Relaxed point defects in Mg2GeO4 (Fd-3m)

Each is one defect in a periodic cell, named by the atoms that it adds and removes. Nearby atoms may have rearranged, and its site needn't be the most stable one. Unless it was free, the lattice is the bulk crystal's, which may come from another functional.

Li in place of one Ge atom (Ge11LiMg24O48, charge -3), loosely relaxed in r2SCAN:
84
Lattice="8.2476 -4.1238 4.1238 8.2476 4.1238 -4.1238 4.1238 8.2476 4.1238" pbc="T T T"
O 10.201 6.077 -2.172
O 8.237 4.104 -2.077
Mg 10.311 4.182 -2.062
Mg 8.31 6.191 -2.059
O 6.178 2.077 -2.038
Ge 7.225 3.092 -1.025
Li 11.327 7.208 -1.024
Mg 0.016 -0.003 0.007
O 6.181 0.005 0.001
Mg 8.236 0.009 -0.006
O 10.302 0.03 0.018
O 4.131 2.059 -0.036
O 8.263 2.051 0.017
Mg 10.305 2.073 -0.011
O 12.371 2.07 -0.003
O 6.209 4.137 -0.013
O 10.302 4.086 0.009
O 14.455 4.095 -0.008
Mg 12.367 4.192 -0.013
Mg 6.183 6.177 0.009
O 8.212 6.182 0.004
Mg 14.382 6.192 -0.006
Mg 8.31 8.245 -0.005
Mg 10.32 10.248 0
O 12.378 10.346 0.004
Mg 2.073 2.062 0.061
Mg 4.122 4.115 0.068
O 12.491 6.079 0.107
O 10.201 8.358 0.109
Ge 13.412 1.033 1.038
Ge 5.133 1.057 1.049
Ge 9.296 5.179 1.007
Ge 13.381 9.26 1.006
O 4.135 -0.042 2.049
O 8.258 0.001 2.033
O 4.239 4.23 1.955
O 6.209 6.199 2.049
Mg 12.367 6.199 1.994
Mg 10.311 8.248 2.004
O 10.311 -2.055 2.07
Mg 10.314 -0.001 2.066
O 12.367 0.008 2.079
O 6.233 2.05 2.05
Mg 8.249 2.069 2.067
O 10.295 2.056 2.052
O 14.453 2.069 2.063
Mg 6.133 4.122 2.064
O 8.252 4.127 2.059
O 12.38 4.109 2.077
Mg 14.429 4.136 2.05
O 16.454 4.132 2.054
Mg 4.121 6.117 2.071
O 10.302 6.177 2.1
O 14.455 6.194 2.092
O 8.237 8.263 2.083
O 12.382 8.261 2.104
O 16.506 8.277 2.062
Mg 8.264 10.302 2.065
O 14.429 10.309 2.058
Ge 7.219 -1.041 3.069
Ge 11.332 3.095 3.091
Ge 7.225 7.211 3.095
Ge 15.467 7.241 3.103
O 8.231 -2.09 4.079
O 10.294 0.011 4.081
O 8.247 2.06 4.126
O 12.377 2.082 4.104
O 6.233 4.136 4.136
Mg 8.249 4.119 4.117
O 10.295 4.134 4.13
O 14.453 4.123 4.117
O 8.263 6.169 4.135
Mg 10.305 6.197 4.114
O 12.371 6.19 4.115
O 6.178 8.224 4.109
O 18.559 8.24 4.117
O 16.479 6.231 4.153
Ge 9.295 1.008 5.178
Ge 13.412 5.148 5.153
O 10.294 2.105 6.175
Mg 10.314 4.12 6.187
O 12.367 4.107 6.178
Mg 8.236 6.192 6.177
O 10.301 6.168 6.155

Li in place of one Ge atom (Ge11LiMg24O48, charge -1, atomic moments summing to 1.7 μB), loosely relaxed in r2SCAN:
84
Lattice="8.2476 -4.1238 4.1238 8.2476 4.1238 -4.1238 4.1238 8.2476 4.1238" pbc="T T T"
O 8.234 4.101 -2.074
O 10.22 6.084 -2.141
Mg 8.26 6.178 -2.073
Mg 10.299 4.127 -2.046
Ge 7.211 3.084 -1.029
Li 11.412 7.219 -1.042
O 2.053 0.007 0.01
O 6.175 0.007 0.004
Mg 8.235 0.006 -0.003
O 10.295 0.02 0.005
O 4.12 2.083 -0.006
O 8.251 2.057 0.012
Mg 10.304 2.066 -0.005
O 12.366 2.062 -0.007
O 6.186 4.134 0
O 10.326 4.11 0.01
Mg 12.393 4.129 0.009
O 14.458 4.101 0.002
Mg 6.192 6.191 0
O 8.239 6.192 -0.009
Mg 14.436 6.165 0
Mg 8.265 8.259 0.007
O 12.37 10.315 -0.022
O 12.468 6.087 0.108
O 10.227 8.342 0.079
Ge 13.41 1.031 1.027
Ge 9.291 5.171 1.02
Ge 13.384 9.258 1.013
Ge 5.132 1.045 1.05
O 8.249 0.009 2.041
O 4.229 4.203 1.962
Mg 4.15 6.182 2.039
Mg 10.299 8.236 2.047
Mg 12.372 -2.056 2.06
O 10.311 -2.049 2.07
O 4.118 -0.022 2.068
Mg 10.306 0.006 2.057
O 12.364 0.003 2.062
O 6.195 2.079 2.064
Mg 8.249 2.067 2.066
O 10.297 2.06 2.051
O 14.444 2.063 2.064
O 8.256 4.125 2.064
O 12.383 4.112 2.074
Mg 14.437 4.125 2.058
O 16.484 4.119 2.07
Mg 6.195 4.15 2.072
O 6.214 6.21 2.052
O 10.31 6.182 2.087
Mg 12.367 6.178 2.056
O 14.439 6.183 2.07
O 12.362 8.245 2.08
O 8.243 8.271 2.08
O 16.504 8.261 2.057
O 10.295 10.305 2.061
O 14.425 10.3 2.059
Mg 16.487 10.308 2.059
Ge 7.221 -1.041 3.074
Ge 11.333 3.095 3.09
Ge 7.225 7.227 3.107
Ge 15.459 7.234 3.094
O 8.239 -2.084 4.099
Mg 10.304 -2.04 4.143
O 10.305 0.011 4.092
Mg 12.36 0.024 4.123
O 8.255 2.062 4.124
O 12.386 2.08 4.107
O 6.205 4.104 4.133
Mg 8.252 4.12 4.123
O 10.3 4.132 4.129
O 14.447 4.128 4.118
O 8.253 6.175 4.137
Mg 10.303 6.192 4.124
O 12.365 6.194 4.123
O 16.481 6.215 4.136
Mg 18.552 6.17 4.106
Mg 4.129 8.244 4.123
O 18.561 8.239 4.112
Ge 9.29 1.012 5.168
Ge 13.41 5.158 5.154
O 10.33 2.076 6.171
Mg 10.314 4.121 6.182
O 12.37 4.121 6.185
O 10.3 6.173 6.168

Li in place of one Ge atom (Ge11LiMg24O48, charge +1), loosely relaxed in r2SCAN:
84
Lattice="8.2476 -4.1238 4.1238 8.2476 4.1238 -4.1238 4.1238 8.2476 4.1238" pbc="T T T"
Mg 10.288 3.942 -2.089
O 8.259 4.133 -2.077
O 10.776 7.855 -1.588
Ge 7.206 3.079 -1.029
Li 12.133 7.483 -0.281
O 10.392 8.324 -0.222
O 10.289 4.112 -0.081
O 8.274 6.186 -0.081
O 2.058 0.006 0.004
O 6.158 -0.001 0.013
O 14.438 0.025 -0.013
O 8.244 2.037 -0.018
Mg 10.304 2.043 0.015
O 12.338 2.047 -0.025
O 4.05 2.061 0.029
O 14.48 4.017 0.006
O 6.147 4.105 0.012
Mg 12.377 4.093 0.009
Mg 14.456 6.084 0.027
O 12.374 10.329 -0.006
O 12.572 5.935 0.177
Ge 13.353 1.017 1.015
Ge 9.309 5.159 0.988
Ge 13.408 9.278 1.03
Ge 5.12 1.033 1.065
O 4.05 -0.015 2.043
O 8.262 -0.034 2.031
Mg 10.299 -0.012 2.025
Mg 16.293 2.024 2.017
O 16.486 4.042 2.049
O 8.27 4.115 2.035
Mg 14.389 4.106 2.048
O 10.293 6.213 2.044
O 8.258 8.237 2.019
O 12.329 8.224 2.001
O 16.492 8.253 2.045
O 10.305 10.29 2.035
O 12.346 -0.035 2.058
Mg 8.243 2.029 2.059
O 10.284 2.02 2.056
O 14.357 2.035 2.084
O 6.187 2.074 2.053
O 12.352 4.043 2.101
Mg 6.257 4.103 2.053
O 3.906 4.194 2.136
Mg 12.385 6.103 2.053
O 14.481 6.141 2.109
O 6.161 6.158 2.051
Mg 10.302 8.236 2.118
O 14.452 10.25 2.078
Ge 7.248 -1.078 3.07
Ge 11.305 3.048 3.114
Ge 7.223 7.197 3.072
Ge 15.48 7.211 3.098
Mg 10.284 -2.109 3.913
O 8.304 -2.114 4.144
O 10.289 -0.08 4.105
Mg 12.325 -0.012 4.103
O 8.253 2.023 4.116
Mg 14.401 2.047 4.124
O 6.132 4.093 4.08
Mg 8.239 4.085 4.121
O 10.281 4.119 4.121
O 14.429 4.078 4.104
Mg 16.464 4.125 4.076
O 8.229 6.159 4.118
Mg 10.293 6.167 4.101
O 12.342 6.18 4.086
O 16.529 6.169 4.129
Mg 18.545 6.26 4.096
Mg 12.365 8.223 4.1
O 14.419 8.245 4.112
O 12.345 2.011 4.156
Ge 13.383 5.137 5.091
Ge 9.289 0.988 5.169
O 14.447 6.173 6.094
O 10.284 2.11 6.164
Mg 12.343 2.126 6.17
Mg 10.29 4.132 6.159
O 12.362 4.138 6.179
Mg 8.267 6.167 6.184
O 10.313 6.162 6.159
Mg 16.504 6.177 6.162
Mg 12.364 4.113 8.227

Li in place of one Ge atom (Ge11LiMg24O48, charge +3, atomic moments summing to 1.7 μB), loosely relaxed in r2SCAN:
84
Lattice="8.2476 -4.1238 4.1238 8.2476 4.1238 -4.1238 4.1238 8.2476 4.1238" pbc="T T T"
Mg 10.291 3.97 -2.085
O 8.262 4.127 -2.08
O 10.348 2.032 -2.029
O 10.861 7.682 -1.523
Ge 7.201 3.082 -1.042
O 10.447 8.222 -0.304
O 10.343 4.175 -0.073
O 8.275 6.195 -0.09
Li 12.344 7.653 -0.123
O 2.055 0.004 0.01
O 6.159 0.004 0.047
O 8.248 2.043 -0.035
Mg 10.309 2.046 0.018
O 12.332 2.022 -0.034
O 4.043 2.066 0.024
Mg 12.411 4.004 0.047
O 14.471 4.039 0.013
O 6.144 4.104 0.003
O 12.361 10.31 -0.015
O 12.569 5.953 0.18
Ge 13.352 1.002 1.007
Ge 9.305 5.18 0.988
Ge 5.12 1.056 1.058
Ge 13.428 9.334 1.058
O 12.317 8.211 1.946
O 12.333 -0.053 2.026
O 8.252 -0.015 2.045
Mg 10.29 -0.018 2.014
Mg 8.261 2.04 2.035
O 10.296 2.018 2.048
Mg 16.278 2.015 2.006
Mg 6.334 4.134 2.02
O 8.303 4.121 2.037
O 14.414 6.127 2.038
O 6.159 6.155 2.047
O 10.299 6.245 2.032
O 8.251 8.236 2.012
O 16.475 8.229 2.025
O 10.294 10.283 2.023
O 4.057 0.058 2.103
O 14.344 2.03 2.077
O 6.166 2.113 2.063
O 16.505 4.047 2.051
O 12.352 4.054 2.096
Mg 14.394 4.081 2.055
Mg 12.332 6.079 2.149
O 3.834 4.106 2.157
Mg 10.27 8.261 2.2
Ge 7.238 -1.076 3.068
Ge 11.304 3.041 3.115
Ge 7.214 7.205 3.073
Ge 15.451 7.197 3.065
Mg 10.27 -2.113 3.899
Mg 12.337 -0.021 4.033
O 8.291 -2.103 4.141
O 10.297 -0.085 4.124
Mg 6.298 1.938 4.099
O 8.275 2.05 4.094
Mg 14.391 2.044 4.113
O 6.071 4.083 4.069
Mg 8.252 4.102 4.112
O 10.292 4.114 4.126
O 14.394 4.079 4.096
Mg 16.395 4.111 4.087
O 16.511 6.14 4.085
O 8.216 6.168 4.126
Mg 10.28 6.169 4.127
O 12.321 6.194 4.117
Mg 18.534 6.29 4.107
Mg 12.359 8.227 4.117
O 14.402 8.228 4.08
O 18.559 8.268 4.101
O 12.337 1.992 4.166
Ge 9.271 0.995 5.136
Ge 13.368 5.139 5.102
O 14.44 6.175 6.086
Mg 16.481 6.17 6.142
O 10.305 2.046 6.184
Mg 12.364 2.163 6.168
Mg 10.286 4.126 6.162
O 12.35 4.145 6.187
Mg 8.27 6.171 6.188
O 10.295 6.166 6.172
Mg 12.358 4.122 8.228

Li in place of one Ge atom (Ge11LiMg24O48, charge -2, atomic moments summing to 0.8 μB), loosely relaxed in r2SCAN:
84
Lattice="8.2476 -4.1238 4.1238 8.2476 4.1238 -4.1238 4.1238 8.2476 4.1238" pbc="T T T"
O 10.202 6.084 -2.166
Mg 4.136 2.062 -2.058
O 6.18 2.064 -2.055
O 8.239 4.104 -2.08
Mg 10.309 4.156 -2.052
Mg 8.278 6.187 -2.065
Ge 7.222 3.087 -1.03
Li 11.383 7.201 -1.026
O 6.179 0.005 0.003
Mg 8.239 0.004 -0.005
O 10.301 0.024 0.014
O 8.258 2.05 0.012
Mg 2.066 2.074 0.035
O 4.128 2.074 -0.02
Mg 10.305 2.068 -0.007
O 12.369 2.07 -0.004
Mg 4.122 4.135 0.038
O 6.201 4.133 -0.013
O 10.304 4.092 0.008
O 14.451 4.101 -0.003
Mg 12.369 4.168 0.004
Mg 6.187 6.181 0.004
O 8.222 6.185 0
Mg 14.402 6.188 0.001
Mg 8.279 8.248 -0.004
Mg 10.316 10.276 -0.011
O 12.377 10.33 -0.012
O 12.484 6.087 0.1
O 10.203 8.351 0.101
Ge 13.41 1.033 1.034
Ge 9.293 5.174 1.012
Ge 13.386 9.26 1.009
Ge 5.137 1.054 1.05
O 8.256 0.003 2.038
O 4.229 4.216 1.97
Mg 12.371 6.182 2.019
Mg 10.311 8.238 2.03
Mg 4.114 -2.056 2.058
O 10.313 -2.053 2.067
O 4.128 -0.027 2.061
Mg 10.311 0.002 2.063
O 12.367 0.005 2.073
O 6.221 2.058 2.057
Mg 8.248 2.068 2.066
O 10.296 2.056 2.053
O 14.448 2.068 2.064
Mg 6.159 4.126 2.063
O 8.251 4.127 2.06
O 12.381 4.109 2.077
Mg 14.432 4.132 2.054
O 16.467 4.126 2.058
Mg 4.124 6.148 2.051
O 6.204 6.201 2.052
O 10.305 6.179 2.094
O 14.453 6.189 2.087
O 12.376 8.249 2.09
O 8.242 8.266 2.079
O 16.504 8.272 2.061
O 14.427 10.308 2.058
Ge 7.218 -1.038 3.073
Ge 11.331 3.095 3.091
Ge 7.224 7.217 3.098
Ge 15.467 7.236 3.102
O 8.236 -2.086 4.089
O 10.302 0.011 4.089
O 8.247 2.062 4.125
O 12.38 2.079 4.107
O 6.223 4.131 4.13
Mg 8.249 4.121 4.119
O 10.296 4.133 4.13
O 14.449 4.122 4.118
O 8.259 6.175 4.136
Mg 10.306 6.194 4.118
O 12.369 6.19 4.117
O 16.486 6.219 4.148
Mg 4.136 8.244 4.124
O 6.181 8.242 4.121
O 18.561 8.242 4.115
Ge 9.291 1.015 5.171
Ge 13.41 5.152 5.153
O 10.303 2.096 6.176
Mg 10.312 4.123 6.184
O 12.367 4.112 6.181
O 10.3 6.172 6.161

Li in place of one Ge atom (Ge11LiMg24O48, atomic moments summing to 0.9 μB), loosely relaxed in r2SCAN:
84
Lattice="8.2476 -4.1238 4.1238 8.2476 4.1238 -4.1238 4.1238 8.2476 4.1238" pbc="T T T"
Mg 10.286 3.913 -2.102
O 8.283 4.139 -2.1
O 10.431 7.767 -1.289
Ge 7.24 3.076 -1.052
Li 12.116 7.248 -0.868
O 6.216 4.123 -0.053
O 10.288 4.122 -0.09
O 8.256 6.197 -0.077
O 2.059 0.015 0.016
O 10.298 0.006 0.012
O 14.434 0.015 0.002
O 4.061 2.039 0.01
O 8.264 2.037 -0.019
Mg 10.303 2.041 0.006
O 12.338 2.055 -0.02
O 14.467 4.03 0.002
Mg 4.116 4.116 0.026
Mg 12.374 4.128 -0.001
Mg 14.475 6.109 0.036
O 10.203 8.324 -0.024
O 12.36 10.302 0.002
O 12.594 5.975 0.173
Ge 13.352 1.019 1.024
Ge 9.292 5.165 0.98
Ge 13.39 9.215 0.999
Ge 5.136 1.031 1.051
O 4.309 4.259 1.922
O 4.054 -0.009 2.042
O 8.27 -0.035 2.042
O 10.279 2.032 2.048
Mg 16.296 2.041 2.026
Mg 6.227 4.126 2.031
O 8.269 4.115 2.033
Mg 14.361 4.125 2.049
Mg 4.124 6.16 2.046
O 6.225 6.221 2.047
O 10.285 6.197 2.049
Mg 12.375 6.151 2.027
O 8.26 8.272 2.048
O 10.316 10.293 2.036
Mg 10.303 -0.001 2.055
O 12.343 -0.026 2.073
O 6.215 2.041 2.05
Mg 8.246 2.036 2.068
O 14.36 2.053 2.073
O 12.337 4.078 2.078
O 16.396 4.073 2.059
O 14.465 6.166 2.115
Mg 10.306 8.224 2.086
O 12.335 8.227 2.053
O 16.507 8.253 2.06
O 14.436 10.227 2.055
Mg 8.269 10.316 2.052
Ge 7.244 -1.071 3.08
Ge 11.3 3.072 3.099
Ge 7.246 7.22 3.093
Ge 15.47 7.227 3.105
Mg 10.291 -2.107 3.929
O 8.297 -2.112 4.144
O 10.29 -0.097 4.146
O 8.281 2.011 4.138
Mg 14.389 2.047 4.13
O 12.342 2.053 4.115
O 6.207 4.088 4.102
Mg 8.246 4.089 4.122
O 10.277 4.125 4.128
O 14.4 4.091 4.102
Mg 16.395 4.149 4.118
O 8.252 6.178 4.139
Mg 10.298 6.169 4.105
O 12.338 6.18 4.094
O 16.503 6.195 4.146
Mg 18.535 6.241 4.109
Mg 4.122 8.22 4.101
O 10.293 8.238 4.128
Mg 12.367 8.228 4.109
Ge 13.364 5.135 5.111
Ge 9.3 0.958 5.219
O 14.435 6.173 6.112
O 10.292 2.087 6.2
Mg 10.302 4.107 6.165
O 12.361 4.112 6.188
Mg 8.266 6.16 6.189
O 10.321 6.151 6.173

Li in place of one Ge atom (Ge11LiMg24O48, charge +2, atomic moments summing to 0.8 μB), loosely relaxed in r2SCAN:
84
Lattice="8.2476 -4.1238 4.1238 8.2476 4.1238 -4.1238 4.1238 8.2476 4.1238" pbc="T T T"
Mg 10.289 3.967 -2.089
O 8.261 4.136 -2.08
O 10.873 7.723 -1.5
Ge 7.198 3.086 -1.041
O 10.41 8.301 -0.235
O 10.322 4.151 -0.075
O 8.271 6.192 -0.09
Li 12.224 7.619 -0.133
O 2.057 0.012 0.005
O 6.157 0.006 0.014
O 8.244 2.045 -0.033
Mg 10.305 2.048 0.011
O 12.335 2.029 -0.032
O 4.045 2.067 0.02
Mg 12.397 4.028 0.026
O 14.468 4.04 0.005
O 6.142 4.108 0.005
O 12.374 10.329 -0.007
O 12.564 5.947 0.171
Ge 5.12 1.049 1.048
Ge 13.354 1.003 1.009
Ge 9.298 5.173 0.985
Ge 13.427 9.318 1.041
O 8.253 -0.018 2.033
Mg 10.293 -0.012 2.015
O 12.338 -0.041 2.045
Mg 8.251 2.041 2.041
O 10.29 2.027 2.043
Mg 16.289 2.025 2.006
O 16.493 4.048 2.04
Mg 6.272 4.122 2.039
O 8.274 4.123 2.03
Mg 14.4 4.093 2.05
O 6.157 6.162 2.047
O 10.3 6.226 2.033
O 8.253 8.241 2.01
O 12.335 8.212 1.963
O 16.476 8.245 2.026
O 10.297 10.292 2.023
O 4.056 0.032 2.076
O 14.351 2.035 2.074
O 6.172 2.092 2.058
O 12.357 4.059 2.088
Mg 12.348 6.093 2.122
O 14.43 6.133 2.053
Mg 10.287 8.252 2.133
O 14.465 10.277 2.088
O 3.889 4.17 2.167
Ge 7.239 -1.071 3.064
Ge 11.304 3.05 3.108
Ge 7.215 7.208 3.066
Ge 15.457 7.207 3.069
Mg 10.274 -2.103 3.905
O 8.291 -2.103 4.135
O 10.291 -0.079 4.107
Mg 12.324 -0.012 4.08
Mg 6.271 1.958 4.108
O 8.269 2.038 4.098
Mg 14.395 2.049 4.116
O 6.109 4.087 4.084
Mg 8.243 4.099 4.109
O 10.286 4.126 4.112
O 14.419 4.085 4.095
Mg 16.452 4.121 4.07
O 8.22 6.171 4.118
Mg 10.282 6.175 4.111
O 12.331 6.189 4.106
O 16.507 6.163 4.095
Mg 18.537 6.26 4.085
Mg 12.359 8.231 4.102
O 14.404 8.238 4.087
O 18.558 8.263 4.1
O 12.341 2.012 4.15
Ge 13.378 5.135 5.098
Ge 9.287 0.991 5.15
O 14.44 6.177 6.089
Mg 16.49 6.178 6.143
O 10.29 2.084 6.161
Mg 12.342 2.131 6.167
Mg 10.285 4.127 6.154
O 12.355 4.137 6.178
Mg 8.267 6.172 6.181
O 10.3 6.168 6.163
Mg 12.358 4.119 8.223
